Relaxed structures: F-43m InAs(110) on Fm-3m MgO(100)

2 cells of InAs(110) on 6 of MgO(100), with [001] along [011]; the film is strained by +3.1% and −2.8% in the plane and +0.5% along its normal. The learned potential PET-MAD placed the film on the substrate, for up to three pairs of terminations. DFT then relaxed up to 6 Å on each side of the interface, with the rest of the substrate held and the rest of the film rigid, and the same atoms of each slab alone.

The strained slab of F-43m InAs(110) alone (22 As and 22 In atoms), relaxed in r2SCAN+rVV10:
44
Lattice="5.9181 0 0 0 8.8772 0 0 0 35.84" pbc="T T F"
As 5.742 0.702 6.847
As 5.742 5.141 6.847
In 4.51 2.921 7.564
In 4.51 7.36 7.564
In 1.095 0.7 9.176
In 1.095 5.139 9.176
As 2.558 2.92 9.296
As 2.558 7.358 9.296
As 5.553 0.696 11.405
As 5.553 5.135 11.405
In 4.089 2.915 11.458
In 4.089 7.354 11.458
In 1.109 0.691 13.592
As 2.563 2.91 13.592
In 1.109 5.129 13.592
As 2.563 7.349 13.592
As 5.522 0.691 15.756
In 4.068 2.91 15.756
As 5.522 5.13 15.756
In 4.068 7.348 15.756
In 1.109 0.691 17.92
As 2.563 2.91 17.92
In 1.109 5.129 17.92
As 2.563 7.349 17.92
As 5.522 0.691 20.084
In 4.068 2.91 20.084
As 5.522 5.13 20.084
In 4.068 7.348 20.084
In 1.109 0.691 22.248
As 2.563 2.91 22.248
In 1.109 5.129 22.248
As 2.563 7.349 22.248
As 5.552 0.696 24.431
In 4.087 2.915 24.38
As 5.552 5.134 24.431
In 4.087 7.353 24.38
As 2.553 2.92 26.545
As 2.553 7.359 26.545
In 1.1 0.701 26.652
In 1.1 5.139 26.652
In 4.504 2.921 28.27
In 4.504 7.36 28.27
As 5.747 0.702 28.982
As 5.747 5.14 28.982
